Relaxed crystal structures

Si (P63/mmc), relaxed in LAK:
{"group": "P6_3/mmc", "cell": {"a": 3.845, "c": 6.365}, "sites": [["Si", "4f", "1/3", "2/3", 0.0631]]}

Si (Cmcm), relaxed in LAK:
{"group": "Cmcm", "cell": {"a": 3.845, "b": 10.717, "c": 12.723}, "sites": [["Si", "8f", 0, 0.2423, 0.5547], ["Si", "8f", 0, 0.5714, 0.3427], ["Si", "8f", 0, 0.0282, 0.5905]]}

Si (P43212), relaxed in LAK:
{"group": "P4_32_12", "cell": {"a": 5.684, "c": 6.945}, "sites": [["Si", "4a", 0.0764, 0.0764, 0], ["Si", "8b", 0.1626, 0.3743, 0.2286]]}

Si (P6122), relaxed in LAK:
{"group": "P6_122", "cell": {"a": 5.458, "c": 5.124}, "sites": [["Si", "6b", 0.2325, 0.465, 0.25]]}

Si (I-42d), relaxed in LAK:
{"group": "I-42d", "cell": {"a": 5.254, "c": 19.186}, "sites": [["Si", "4a", 0, 0, 0], ["Si", "4b", 0, 0, 0.5], ["Si", "16e", 0.1576, 0.3353, 0.0676]]}

Si (P42/ncm), relaxed in LAK:
{"group": "P4_2/ncm", "origin": 2, "cell": {"a": 5.212, "c": 9.29}, "sites": [["Si", "4b", 0.75, 0.25, 0.75], ["Si", "8i", 0.0859, 0.0859, 0.108]]}

Si (Fd-3m), relaxed in LAK:
{"group": "Fd-3m", "origin": 1, "cell": {"a": 5.466}, "sites": [["Si", "8a", 0, 0, 0]]}

Si (Ia-3), relaxed in LAK:
{"group": "Ia-3", "cell": {"a": 6.685}, "sites": [["Si", "16c", 0.0996, 0.0996, 0.0996]]}
